Relaxed point defects in Ba9La2S12 (C2/m)

Each is one defect in a periodic cell, named by the atoms that it adds and removes. Nearby atoms may have rearranged, and its site needn't be the most stable one. Unless it was free, the lattice is the bulk crystal's, which may come from another functional.

One interstitial H atom (Ba72HLa16S96, atomic moments summing to 0.6 μB), loosely relaxed in r2SCAN+rVV10:
185
Lattice="-12.8586 0 -14.4415 2.5726 -13.3621 -14.4422 -2.5726 -13.3621 14.4422" pbc="T T T"
S -10.52 -13.361 -23.276
S -9.12 -15.794 -20.055
S -9.119 -10.928 -20.055
S -4.914 -13.356 -20.049
Ba -10.337 -17.899 -18.198
Ba -6.483 -15.505 -18.194
Ba -10.194 -13.362 -18.194
Ba -2.476 -13.359 -18.194
Ba -6.478 -11.215 -18.196
Ba -10.335 -8.823 -18.197
S -3.855 -15.587 -16.355
S -11.579 -20.041 -16.253
S -7.715 -17.819 -16.348
S -11.573 -15.587 -16.347
S -7.721 -13.36 -16.255
S -0.002 -13.366 -16.261
S -11.568 -11.138 -16.348
S -3.856 -11.136 -16.347
S -7.712 -8.903 -16.345
S -11.579 -6.68 -16.259
Ba -9.001 -20.043 -14.443
Ba -5.142 -17.777 -14.447
Ba -9.001 -15.626 -14.443
Ba -1.286 -15.627 -14.448
Ba -12.856 -13.361 -14.444
Ba -5.142 -13.363 -14.445
Ba -9 -11.097 -14.442
Ba -1.284 -11.102 -14.446
Ba -5.139 -8.942 -14.435
Ba -9 -6.681 -14.444
S -6.423 -20.042 -12.632
S -10.282 -13.362 -12.63
S -2.566 -13.363 -12.632
S -6.415 -6.675 -12.623
S -10.291 -22.263 -12.536
S -10.287 -17.82 -12.538
S -2.571 -17.819 -12.541
S -6.429 -15.586 -12.54
S 1.285 -15.587 -12.542
S -6.43 -11.139 -12.539
S 1.29 -11.144 -12.544
S -10.284 -8.902 -12.538
S -2.564 -8.903 -12.538
S -10.295 -4.456 -12.544
Ba -11.521 -24.581 -10.69
Ba -7.666 -22.186 -10.689
Ba -11.677 -20.037 -10.689
Ba -3.951 -20.044 -10.695
Ba -7.666 -17.899 -10.69
Ba 0.05 -17.899 -10.69
Ba -11.525 -15.508 -10.691
Ba -3.807 -15.506 -10.69
Ba -7.809 -13.363 -10.693
Ba -0.093 -13.365 -10.695
Ba -11.521 -11.215 -10.69
Ba -3.809 -11.214 -10.693
Ba -7.656 -8.819 -10.686
Ba 0.059 -8.839 -10.696
Ba -11.67 -6.681 -10.693
Ba -3.928 -6.662 -10.683
Ba -7.683 -4.536 -10.694
Ba -11.526 -2.142 -10.691
S -8.882 -24.292 -8.833
S -12.738 -22.479 -8.831
S -5.023 -22.478 -8.834
S -9.237 -20.043 -8.835
S -1.52 -20.042 -8.834
S -12.743 -17.605 -8.826
S -5.025 -17.61 -8.833
S -8.882 -15.795 -8.831
S -1.168 -15.796 -8.832
S -13.085 -13.36 -8.833
S -5.377 -13.361 -8.834
S -8.882 -10.927 -8.833
S -1.169 -10.937 -8.832
S -12.739 -9.113 -8.831
S -5.02 -9.113 -8.826
S -9.239 -6.681 -8.833
S -1.47 -6.729 -8.806
S -5.092 -4.27 -8.805
S -12.741 -4.247 -8.832
S -8.89 -2.427 -8.832
La -6.43 -24.497 -7.222
La -10.285 -22.268 -7.223
La -2.57 -22.267 -7.223
La -10.285 -17.819 -7.222
La -2.573 -17.819 -7.222
La -14.127 -15.582 -7.211
La -6.428 -15.586 -7.222
La 1.286 -15.585 -7.225
La -6.431 -11.138 -7.223
La 1.286 -11.138 -7.224
La -10.285 -8.905 -7.221
La -2.576 -8.925 -7.213
La -10.287 -4.455 -7.221
La -2.574 -4.457 -7.241
La -6.442 -2.211 -7.217
S -3.975 -24.291 -5.615
S -7.834 -22.474 -5.613
S -0.117 -22.476 -5.614
S -11.339 -20.044 -5.613
S -3.623 -20.044 -5.612
S -7.832 -17.61 -5.613
S -0.118 -17.61 -5.616
S -11.682 -15.791 -5.608
S -3.975 -15.795 -5.612
S -7.481 -13.362 -5.612
S 0.234 -13.362 -5.614
S -11.691 -10.928 -5.613
S -3.978 -10.938 -5.608
S -7.832 -9.113 -5.612
S -0.118 -9.119 -5.611
S -11.339 -6.68 -5.611
S -3.626 -6.691 -5.621
S -7.837 -4.243 -5.61
S -0.11 -4.249 -5.623
S -3.982 -2.424 -5.623
Ba -1.334 -24.581 -3.756
Ba -5.193 -22.188 -3.758
Ba -8.908 -20.042 -3.753
Ba -1.189 -20.043 -3.755
Ba -12.908 -17.901 -3.756
Ba -5.192 -17.901 -3.756
Ba -9.049 -15.505 -3.756
Ba -1.333 -15.505 -3.758
Ba -5.05 -13.363 -3.751
Ba -9.05 -11.217 -3.755
Ba -1.333 -11.221 -3.75
Ba -12.908 -8.823 -3.755
Ba -5.193 -8.825 -3.754
Ba -8.906 -6.679 -3.752
Ba -1.193 -6.678 -3.764
Ba -5.189 -4.538 -3.768
Ba -1.338 -2.147 -3.77
Ba -12.762 -13.358 -3.747
S -2.569 -22.268 -1.908
S -10.287 -17.818 -1.906
S -2.567 -17.819 -1.909
S -14.147 -15.585 -1.912
S -6.429 -15.585 -1.908
S -14.143 -11.135 -1.905
S -6.429 -11.14 -1.904
S -10.286 -8.903 -1.907
S -2.57 -8.903 -1.91
S -2.57 -4.458 -1.914
S -6.436 -20.046 -1.817
S -10.289 -13.361 -1.811
S -2.576 -13.363 -1.813
S -6.433 -6.679 -1.818
Ba 0 -22.305 0
Ba -3.856 -20.046 -0.009
Ba -7.717 -17.78 -0.008
Ba -0.004 -17.777 0.005
Ba -11.576 -15.624 -0.003
Ba -3.856 -15.625 -0.006
Ba -7.713 -13.365 0.008
Ba -11.573 -11.094 0
Ba -3.858 -11.097 -0.002
Ba -7.715 -8.945 -0.003
Ba 0.002 -8.942 -0.006
Ba -3.858 -6.682 -0.005
Ba -0.002 -4.416 -0.007
S -1.291 -20.037 1.818
S -12.853 -13.362 1.81
S -5.137 -13.373 1.819
S -1.282 -6.68 1.808
S -5.145 -17.821 1.864
S -9.002 -15.594 1.904
S -1.292 -15.582 1.907
S -9.001 -11.135 1.904
S -1.283 -11.131 1.898
S -5.145 -8.908 1.903
Ba -10.376 -13.364 3.746
Ba -2.657 -13.346 3.743
Ba -2.552 -17.89 3.765
Ba -6.376 -15.536 3.765
Ba -6.38 -11.228 3.754
Ba -2.522 -8.822 3.752
H -5.14 -17.814 4.774
S -3.724 -15.729 5.638
S -7.951 -13.364 5.615
S -3.739 -10.926 5.61
La -1.285 -11.137 7.218
S -2.332 -13.359 8.832
Ba -2.571 -13.363 14.436

One interstitial H atom (Ba27HLa6S36, charge +1), loosely relaxed in HSE06:
70
Lattice="0 -13.3621 0 11.5734 -6.681 -0.0005 -2.5726 0 14.4422" pbc="T T T"
Ba 7.725 -17.773 0.001
Ba 7.725 -8.953 0.002
S 2.572 -13.363 1.805
S 10.291 -13.363 1.804
S 10.296 -17.839 1.928
S 6.422 -15.59 1.893
S 6.421 -11.134 1.893
S 2.593 -8.875 1.871
S 10.296 -8.885 1.929
S 6.492 -6.681 1.854
S 2.592 -4.487 1.87
Ba 1.394 -11.12 3.644
Ba 1.394 -2.245 3.644
Ba 9.035 -15.503 3.73
Ba 5.054 -13.362 3.717
Ba 9.034 -11.223 3.729
Ba 5.199 -8.827 3.748
Ba 1.193 -6.682 3.728
Ba 8.914 -6.681 3.735
Ba 5.198 -4.535 3.745
S 7.863 -17.603 5.613
S 3.964 -15.8 5.592
S -0.072 -13.363 5.629
S 7.445 -13.363 5.606
S 3.964 -10.924 5.593
S 0.116 -9.141 5.588
S 7.863 -9.121 5.611
S 3.594 -6.681 5.599
S 0.116 -4.222 5.59
H 0.936 -13.365 6.536
La 6.39 -15.572 7.218
La 6.392 -11.154 7.218
La 2.566 -8.901 7.216
La 2.566 -4.461 7.216
La 10.222 -17.664 7.296
La 10.221 -9.061 7.295
S 5.385 -13.361 8.84
S 1.131 -10.928 8.816
S 5.008 -9.136 8.824
S 1.531 -6.681 8.833
S 9.275 -6.682 8.767
S 5.007 -4.228 8.827
S 1.131 -2.434 8.814
S 8.853 -15.767 8.861
S 8.854 -10.957 8.863
Ba 7.652 -17.897 10.704
Ba 3.807 -15.512 10.703
Ba 0.064 -13.363 10.701
Ba 7.784 -13.363 10.734
Ba 3.806 -11.213 10.702
Ba -0.027 -8.822 10.727
Ba 7.652 -8.828 10.706
Ba 3.949 -6.681 10.691
Ba -0.027 -4.539 10.727
S 6.428 -15.591 12.548
S -1.294 -11.137 12.538
S 6.427 -11.134 12.548
S 2.588 -8.902 12.543
S 2.588 -4.461 12.543
S -1.293 -2.226 12.538
S 2.556 -13.362 12.616
S -1.285 -6.68 12.636
S 6.421 -6.681 12.628
Ba 8.998 -15.625 14.431
Ba 5.133 -13.362 14.438
Ba 1.293 -11.096 14.421
Ba 8.998 -11.1 14.429
Ba 1.315 -6.682 14.432
Ba 1.293 -2.267 14.422
Ba -2.571 0 14.433

One interstitial H atom (Ba27HLa6S36, atomic moments summing to 0.6 μB), loosely relaxed in HSE06:
70
Lattice="0 -13.3621 0 11.5734 -6.681 -0.0005 -2.5726 0 14.4422" pbc="T T T"
Ba 11.567 -11.093 0.002
Ba 3.86 -6.687 0.003
Ba 3.862 -2.267 0.005
S 2.586 -13.36 1.821
S 10.288 -13.359 1.822
S 6.436 -6.693 1.82
S 10.284 -17.823 1.888
S 6.434 -15.588 1.899
S 6.426 -11.143 1.874
S 2.566 -8.907 1.899
S 10.284 -8.9 1.902
S 2.569 -4.462 1.896
Ba 9.051 -15.521 3.744
Ba 1.323 -11.213 3.745
Ba 1.195 -6.678 3.747
Ba 8.917 -6.675 3.741
Ba 5.188 -4.541 3.747
Ba 1.341 -2.151 3.749
Ba 5.072 -13.354 3.752
Ba 9.03 -11.209 3.754
Ba 5.191 -8.85 3.755
H 6.422 -11.149 4.786
S 7.842 -17.605 5.607
S 3.988 -15.813 5.609
S -0.247 -13.365 5.608
S 7.5 -13.396 5.628
S 3.941 -10.936 5.627
S 0.12 -9.122 5.603
S 7.85 -9.08 5.623
S 3.601 -6.684 5.615
S 0.128 -4.233 5.611
La 6.424 -15.611 7.225
La -1.283 -11.134 7.215
La 6.431 -11.135 7.215
La 2.555 -8.9 7.222
La 2.572 -4.453 7.219
La -1.269 -2.227 7.228
S 8.874 -15.814 8.829
S 5.39 -13.374 8.818
S 1.156 -10.917 8.836
S 8.888 -10.921 8.824
S 5.008 -9.117 8.819
S 1.532 -6.678 8.832
S 9.258 -6.679 8.827
S 5.016 -4.249 8.833
S 1.168 -2.441 8.834
Ba 7.669 -17.899 10.69
Ba 3.815 -15.516 10.688
Ba 0.087 -13.361 10.695
Ba 7.802 -13.362 10.675
Ba 3.815 -11.217 10.674
Ba -0.051 -8.83 10.691
Ba 7.668 -8.833 10.672
Ba 3.945 -6.683 10.694
Ba -0.045 -4.53 10.689
S 6.433 -15.588 12.536
S -1.288 -11.14 12.541
S 6.434 -11.142 12.527
S 2.572 -8.906 12.531
S 2.57 -4.461 12.539
S -1.284 -2.225 12.538
S 2.567 -13.365 12.616
S -1.296 -6.677 12.622
S 6.426 -6.686 12.619
Ba 5.139 -17.782 14.434
Ba 8.999 -15.626 14.438
Ba 5.148 -13.366 14.433
Ba 1.284 -11.096 14.433
Ba 5.145 -8.95 14.433
Ba -2.569 -0.005 14.438

One interstitial H atom (Ba27HLa6S36, charge -1), relaxed in HSE06:
70
Lattice="0 -13.3621 0 11.5734 -6.681 -0.0005 -2.5726 0 14.4422" pbc="T T T"
Ba 7.708 -17.788 0
Ba 11.568 -15.612 0.005
Ba 11.555 -11.092 0.011
Ba 3.862 -6.695 0.016
Ba 3.868 -2.257 0.017
Ba 0.008 -0.01 0.005
S 6.43 -11.147 1.735
S 2.611 -13.354 1.839
S 10.268 -13.338 1.842
S 6.43 -6.719 1.835
S 10.284 -17.822 1.872
S 6.428 -15.583 1.901
S 2.575 -8.905 1.905
S 10.28 -8.909 1.906
S 2.569 -4.461 1.894
Ba 8.927 -6.682 3.75
Ba 9.042 -15.527 3.752
Ba 5.15 -13.233 3.815
Ba 1.323 -11.204 3.75
Ba 8.882 -11.201 3.819
Ba 5.258 -8.984 3.817
Ba 1.18 -6.671 3.756
Ba 5.19 -4.557 3.756
Ba 1.35 -2.141 3.758
H 6.42 -11.151 4.74
S 7.845 -17.637 5.609
S 3.992 -15.815 5.606
S -0.222 -13.344 5.608
S 0.094 -9.113 5.608
S 3.598 -6.688 5.611
S 0.126 -4.229 5.609
S 7.589 -13.553 5.691
S 3.758 -10.929 5.693
S 7.94 -8.93 5.691
La 6.427 -11.138 7.022
La 6.435 -15.622 7.223
La -1.285 -11.137 7.222
La 2.541 -8.898 7.227
La 2.57 -4.456 7.217
La -1.262 -2.21 7.224
S 5.39 -13.37 8.792
S 8.887 -10.923 8.791
S 5.017 -9.12 8.791
S 5.008 -4.277 8.85
S 8.885 -15.827 8.853
S 1.136 -10.915 8.861
S 1.506 -6.653 8.853
S 9.267 -6.667 8.853
S 1.194 -2.438 8.854
Ba 7.809 -13.344 10.63
Ba 3.828 -11.224 10.632
Ba 7.656 -8.842 10.631
Ba 7.67 -17.905 10.696
Ba 3.826 -15.512 10.677
Ba 0.093 -13.36 10.702
Ba -0.056 -8.82 10.698
Ba 3.94 -6.696 10.678
Ba -0.057 -4.519 10.69
S 6.441 -15.591 12.527
S -1.293 -11.137 12.55
S 6.443 -11.144 12.502
S 2.57 -8.904 12.519
S 2.572 -4.462 12.547
S -1.29 -2.22 12.543
S 2.572 -13.367 12.602
S -1.303 -6.671 12.626
S 6.429 -6.69 12.611
Ba 5.151 -13.369 14.418
Ba 1.285 -11.095 14.426
Ba 5.149 -8.952 14.417

P in place of one S atom (Ba27La6PS35, charge +1), loosely relaxed in r2SCAN+rVV10:
69
Lattice="0 -13.3621 0 11.5734 -6.681 -0.0005 -2.5726 0 14.4422" pbc="T T T"
Ba 0 -8.99 0.013
Ba 11.568 -6.681 0.009
Ba -0.001 -4.372 0.01
Ba 7.709 -17.811 0.059
Ba 7.708 -8.913 0.059
Ba 3.868 -6.682 0.053
S 10.296 -13.363 1.735
S 6.408 -15.564 1.872
S 2.539 -13.362 1.855
S 6.406 -11.161 1.871
S 2.577 -8.989 1.902
S 6.454 -6.682 1.891
S 2.576 -4.374 1.902
S 10.283 -17.856 1.975
S 10.283 -8.869 1.974
Ba 1.266 -6.682 3.635
Ba 9.025 -15.462 3.682
Ba 5.041 -13.362 3.745
Ba 9.024 -11.264 3.681
Ba 1.323 -11.21 3.791
Ba 5.208 -8.864 3.758
Ba 5.208 -4.5 3.757
Ba 1.323 -2.154 3.788
Ba 8.876 -6.68 3.96
S 0.188 -8.95 5.507
S 0.191 -4.413 5.51
S 7.828 -17.477 5.629
S 3.952 -15.777 5.624
S 7.468 -13.364 5.618
S 3.952 -10.948 5.627
S 7.828 -9.248 5.624
S 3.674 -6.682 5.571
P -0.407 -13.364 6.26
La 6.38 -15.546 7.232
La 6.383 -11.181 7.23
La -1.247 -10.657 7.187
La 2.635 -8.852 7.22
La 2.637 -4.51 7.222
La -1.252 -2.706 7.186
S 9.68 -6.681 7.939
S 1.181 -10.782 8.836
S 5.056 -9.087 8.84
S 1.533 -6.681 8.834
S 5.057 -4.28 8.842
S 1.181 -2.579 8.833
S 8.824 -15.688 8.934
S 5.339 -13.361 8.877
S 8.824 -11.037 8.938
Ba 0.106 -13.362 10.46
Ba 7.621 -17.835 10.735
Ba 3.778 -15.537 10.686
Ba 3.775 -11.188 10.686
Ba 7.621 -8.885 10.733
Ba 3.937 -6.681 10.728
Ba 7.749 -13.363 10.79
Ba -0.04 -8.781 10.761
Ba -0.04 -4.58 10.76
S -1.301 -11.191 12.449
S -1.301 -2.172 12.45
S 2.504 -13.363 12.533
S 6.407 -15.644 12.559
S 6.406 -11.08 12.557
S 2.575 -8.892 12.583
S 6.443 -6.68 12.609
S 2.575 -4.47 12.584
S -1.309 -6.681 12.708
Ba 5.102 -13.361 14.401
Ba 1.264 -11.138 14.401
Ba 1.264 -2.224 14.405

P in place of one S atom (Ba27La6PS35, charge +3), loosely relaxed in r2SCAN+rVV10:
69
Lattice="0 -13.3621 0 11.5734 -6.681 -0.0005 -2.5726 0 14.4422" pbc="T T T"
Ba 11.545 -15.689 0.018
Ba 3.892 -6.727 0.018
Ba 11.53 -6.693 0.017
Ba 7.676 -8.936 0.058
Ba 7.677 -4.46 0.051
S 10.257 -13.364 1.733
S 2.511 -13.36 1.834
S 2.586 -4.442 1.828
S 6.356 -15.579 1.867
S 6.375 -11.157 1.89
S 2.582 -8.955 1.892
S 6.511 -6.701 1.946
S 10.262 -17.879 2.02
S 10.266 -8.872 2.001
Ba 8.954 -15.45 3.624
Ba 1.227 -6.662 3.601
Ba 1.403 -2.271 3.618
Ba 5.002 -13.365 3.727
Ba 8.986 -11.259 3.695
Ba 1.356 -11.142 3.731
Ba 5.18 -4.513 3.732
Ba 5.2 -8.873 3.756
Ba 8.902 -6.681 3.914
S 0.169 -8.891 5.459
S 0.147 -4.336 5.51
S 7.766 -17.506 5.594
S 3.896 -15.791 5.611
S 7.424 -13.369 5.628
S 3.908 -10.947 5.645
S 3.643 -6.671 5.552
S 7.881 -9.173 5.694
La 10.125 -17.125 7.062
La 2.641 -8.784 7.133
La 6.281 -15.528 7.229
P 0.691 -12.543 7.205
La 6.341 -11.19 7.23
La 2.594 -4.51 7.22
La 10.276 -9.467 7.267
S 10.194 -19.911 7.685
S 1.032 -11.009 8.681
S 4.985 -9.124 8.831
S 1.487 -6.756 8.814
S 5.016 -4.284 8.817
S 1.109 -2.621 8.834
S 5.303 -13.357 8.867
S 8.796 -11.045 8.948
S 8.768 -15.665 8.96
Ba 0.01 -13.47 10.6
Ba 3.745 -15.56 10.688
Ba 3.774 -11.238 10.71
Ba 3.91 -6.697 10.714
Ba 7.551 -17.821 10.77
Ba 7.711 -13.379 10.812
Ba 7.54 -8.931 10.792
Ba -0.078 -8.846 10.753
Ba -0.054 -4.637 10.786
S -1.335 -11.217 12.435
S 2.456 -13.382 12.519
S 2.547 -8.943 12.521
S -1.364 -2.23 12.467
S 6.364 -15.64 12.578
S 6.352 -11.118 12.57
S 6.406 -6.696 12.616
S 2.556 -4.489 12.57
S -1.315 -6.759 12.68
Ba 5.049 -13.373 14.417
Ba 1.24 -11.142 14.402
Ba 8.966 -11.106 14.435
Ba 1.249 -2.245 14.386

P in place of one S atom (Ba27La6PS35, charge +2, atomic moments summing to 0.5 μB), loosely relaxed in r2SCAN+rVV10:
69
Lattice="0 -13.3621 0 11.5734 -6.681 -0.0005 -2.5726 0 14.4422" pbc="T T T"
Ba 11.571 -11.069 0.007
Ba -0.002 -8.974 0.011
Ba 3.896 -6.682 0.038
Ba 11.567 -6.681 0.008
Ba 7.707 -17.804 0.059
Ba 7.707 -8.92 0.059
S 10.29 -13.363 1.736
S 2.541 -13.362 1.846
S 6.399 -15.571 1.878
S 6.398 -11.152 1.878
S 2.602 -8.961 1.878
S 6.496 -6.681 1.915
S 2.6 -4.404 1.878
S 10.294 -17.859 1.984
S 10.292 -8.865 1.984
Ba 1.267 -6.682 3.616
Ba 9.014 -15.459 3.67
Ba 5.04 -13.362 3.739
Ba 9.013 -11.268 3.669
Ba 1.373 -11.146 3.716
Ba 1.373 -2.22 3.711
Ba 5.222 -8.854 3.765
Ba 5.22 -4.508 3.763
Ba 8.9 -6.681 3.893
S 0.19 -8.948 5.492
S 0.193 -4.415 5.495
S 7.865 -17.501 5.642
S 3.946 -15.779 5.619
S 7.466 -13.365 5.62
S 3.946 -10.943 5.621
S 7.865 -9.225 5.638
S 3.661 -6.681 5.573
P -0.388 -13.363 6.317
La 6.365 -15.538 7.232
La 6.368 -11.189 7.23
La -1.273 -10.552 7.208
La 2.635 -8.848 7.216
La 2.637 -4.512 7.218
La -1.277 -2.811 7.207
S 9.754 -6.682 7.882
S 1.136 -10.829 8.801
S 5.049 -9.098 8.839
S 1.528 -6.681 8.832
S 5.05 -4.269 8.84
S 1.135 -2.531 8.798
S 5.34 -13.361 8.877
S 8.804 -15.668 8.958
S 8.804 -11.057 8.962
Ba 0.075 -13.362 10.555
Ba 3.766 -15.53 10.683
Ba 3.763 -11.196 10.682
Ba 3.941 -6.681 10.723
Ba 7.588 -17.803 10.781
Ba 7.738 -13.362 10.82
Ba 7.588 -8.917 10.777
Ba -0.024 -8.785 10.772
Ba -0.025 -4.575 10.77
S 2.488 -13.364 12.531
S -1.311 -11.182 12.458
S -1.311 -2.181 12.458
S 6.385 -15.627 12.578
S 6.384 -11.096 12.577
S 2.584 -8.897 12.575
S 6.438 -6.68 12.618
S 2.584 -4.465 12.575
S -1.295 -6.68 12.705
Ba 5.087 -13.361 14.416
Ba 1.271 -11.131 14.4
Ba 1.271 -2.232 14.402

One S vacancy (Ba27La6S35, charge +2), loosely relaxed in r2SCAN+rVV10:
68
Lattice="0 -13.3621 0 11.5734 -6.681 -0.0005 -2.5726 0 14.4422" pbc="T T T"
Ba 7.736 -17.792 0.014
Ba 7.735 -8.935 0.017
Ba 3.913 -6.684 0.009
S 2.566 -13.364 1.826
S 10.292 -13.365 1.8
S 6.421 -15.602 1.896
S 6.419 -11.126 1.896
S 2.605 -8.886 1.89
S 6.522 -6.681 1.897
S 2.604 -4.484 1.888
S 10.317 -17.87 1.991
S 10.316 -8.855 1.993
Ba 1.446 -11.088 3.618
Ba 1.449 -2.283 3.611
Ba 9.033 -15.5 3.733
Ba 5.07 -13.365 3.718
Ba 9.033 -11.23 3.731
Ba 1.183 -6.684 3.737
Ba 5.22 -8.825 3.78
Ba 8.89 -6.681 3.794
Ba 5.218 -4.54 3.78
S 7.867 -17.595 5.648
S 3.947 -15.775 5.599
S 7.47 -13.366 5.624
S 3.949 -10.949 5.6
S 0.115 -9.163 5.572
S 7.87 -9.132 5.645
S 3.609 -6.683 5.601
S 0.117 -4.201 5.577
La 6.361 -15.55 7.22
La 6.366 -11.177 7.215
La 2.576 -8.895 7.222
La 2.58 -4.47 7.224
La 10.191 -17.518 7.344
La 10.184 -9.211 7.352
S 9.377 -6.68 8.546
S 5.36 -13.362 8.843
S 1.124 -10.904 8.804
S 5.025 -9.122 8.807
S 1.513 -6.683 8.822
S 5.027 -4.246 8.811
S 1.125 -2.461 8.801
S 8.849 -15.7 8.886
S 8.85 -11.032 8.892
Ba 0.075 -13.365 10.637
Ba 7.648 -17.906 10.689
Ba 3.795 -15.517 10.684
Ba 3.793 -11.211 10.684
Ba 7.652 -8.819 10.684
Ba 3.964 -6.682 10.674
Ba 7.769 -13.364 10.771
Ba -0.012 -8.798 10.757
Ba -0.014 -4.563 10.754
S 6.424 -15.623 12.541
S -1.3 -11.146 12.509
S 6.422 -11.102 12.54
S 2.604 -8.896 12.546
S 2.603 -4.469 12.546
S -1.3 -2.219 12.511
S 2.554 -13.365 12.597
S 6.438 -6.683 12.614
S -1.286 -6.681 12.679
Ba 8.992 -15.635 14.435
Ba 5.129 -13.363 14.436
Ba 1.301 -11.108 14.394
Ba 8.993 -11.093 14.434
Ba 1.301 -2.259 14.398
Ba -2.568 -0.001 14.432

One S vacancy (Ba27La6S35), loosely relaxed in r2SCAN+rVV10:
68
Lattice="0 -13.3621 0 11.5734 -6.681 -0.0005 -2.5726 0 14.4422" pbc="T T T"
Ba 7.73 -17.791 0.011
Ba 7.729 -8.934 0.01
Ba 3.89 -6.682 0.022
S 2.582 -13.361 1.813
S 10.29 -13.361 1.808
S 10.302 -17.825 1.921
S 6.427 -15.588 1.899
S 6.424 -11.133 1.898
S 2.574 -8.916 1.91
S 10.297 -8.892 1.92
S 6.51 -6.684 1.887
S 2.569 -4.451 1.908
Ba 9.045 -15.512 3.745
Ba 5.065 -13.364 3.739
Ba 1.361 -11.194 3.724
Ba 9.046 -11.208 3.737
Ba 1.193 -6.686 3.736
Ba 1.371 -2.173 3.714
Ba 5.206 -8.831 3.767
Ba 8.98 -6.672 3.847
Ba 5.212 -4.532 3.775
S 7.831 -17.584 5.619
S 3.957 -15.779 5.613
S 7.483 -13.361 5.62
S 3.964 -10.942 5.611
S 0.125 -9.107 5.6
S 7.822 -9.142 5.63
S 3.618 -6.679 5.606
S 0.122 -4.251 5.594
La 6.406 -15.578 7.227
La 6.399 -11.153 7.223
La 10.256 -9.034 7.243
La 2.576 -8.9 7.219
La 2.574 -4.461 7.222
La 10.273 -17.693 7.264
S 9.291 -6.675 8.73
S 8.869 -15.781 8.836
S 5.359 -13.362 8.832
S 1.157 -10.924 8.807
S 8.884 -10.939 8.84
S 5.017 -9.109 8.827
S 1.52 -6.683 8.831
S 5.02 -4.26 8.82
S 1.14 -2.453 8.816
Ba 7.659 -17.912 10.68
Ba 3.809 -15.508 10.678
Ba 0.083 -13.366 10.662
Ba 7.8 -13.366 10.706
Ba 3.812 -11.217 10.692
Ba -0.025 -8.825 10.719
Ba 7.662 -8.817 10.684
Ba 3.957 -6.683 10.691
Ba -0.031 -4.552 10.722
S 6.428 -15.602 12.538
S -1.287 -11.141 12.525
S 6.426 -11.124 12.537
S 2.583 -8.903 12.54
S 2.586 -4.462 12.545
S -1.283 -2.227 12.526
S 2.563 -13.364 12.612
S -1.279 -6.688 12.642
S 6.427 -6.68 12.623
Ba 8.999 -15.628 14.435
Ba 5.144 -13.363 14.432
Ba 1.294 -11.104 14.418
Ba 8.999 -11.103 14.434
Ba 1.297 -2.259 14.421
Ba -2.571 -0.001 14.437

One S vacancy (Ba27La6S35, charge +1, atomic moments summing to 0.2 μB), loosely relaxed in r2SCAN+rVV10:
68
Lattice="0 -13.3621 0 11.5734 -6.681 -0.0005 -2.5726 0 14.4422" pbc="T T T"
Ba 7.731 -17.79 0.013
Ba 7.731 -8.937 0.014
Ba 3.895 -6.684 0.023
S 2.57 -13.364 1.817
S 10.294 -13.364 1.801
S 10.302 -17.84 1.94
S 6.427 -15.593 1.897
S 6.425 -11.133 1.896
S 2.581 -8.912 1.906
S 10.299 -8.887 1.939
S 6.508 -6.681 1.879
S 2.581 -4.455 1.907
Ba 9.042 -15.502 3.737
Ba 5.059 -13.364 3.725
Ba 1.378 -11.17 3.698
Ba 9.041 -11.229 3.736
Ba 1.189 -6.684 3.739
Ba 1.376 -2.2 3.691
Ba 5.212 -8.824 3.767
Ba 8.962 -6.682 3.818
Ba 5.211 -4.54 3.766
S 7.842 -17.594 5.626
S 3.959 -15.783 5.602
S 7.467 -13.364 5.619
S 3.963 -10.94 5.605
S 0.114 -9.127 5.59
S 7.844 -9.135 5.625
S 3.616 -6.681 5.604
S 0.114 -4.238 5.592
La 6.39 -15.573 7.216
La 6.394 -11.154 7.219
La 2.571 -8.898 7.215
La 2.572 -4.465 7.218
La 10.237 -17.662 7.273
La 10.231 -9.067 7.273
S 9.299 -6.681 8.693
S 8.876 -15.765 8.84
S 5.37 -13.363 8.837
S 8.883 -10.964 8.849
S 1.139 -10.921 8.806
S 5.019 -9.117 8.819
S 1.521 -6.683 8.829
S 5.021 -4.249 8.82
S 1.138 -2.444 8.805
Ba 7.657 -17.91 10.683
Ba 3.801 -15.514 10.686
Ba 0.081 -13.365 10.663
Ba 7.797 -13.365 10.723
Ba 3.802 -11.214 10.687
Ba -0.023 -8.816 10.726
Ba 7.658 -8.818 10.684
Ba 3.96 -6.681 10.687
Ba -0.023 -4.549 10.724
S 6.432 -15.606 12.533
S -1.292 -11.143 12.52
S 6.428 -11.122 12.533
S 2.587 -8.9 12.546
S 2.588 -4.466 12.548
S -1.291 -2.224 12.523
S 2.561 -13.364 12.608
S 6.433 -6.682 12.62
S -1.28 -6.682 12.656
Ba 8.996 -15.636 14.44
Ba 5.138 -13.364 14.436
Ba 1.294 -11.109 14.419
Ba 8.997 -11.094 14.438
Ba 1.296 -2.257 14.421
Ba -2.57 -0.002 14.438
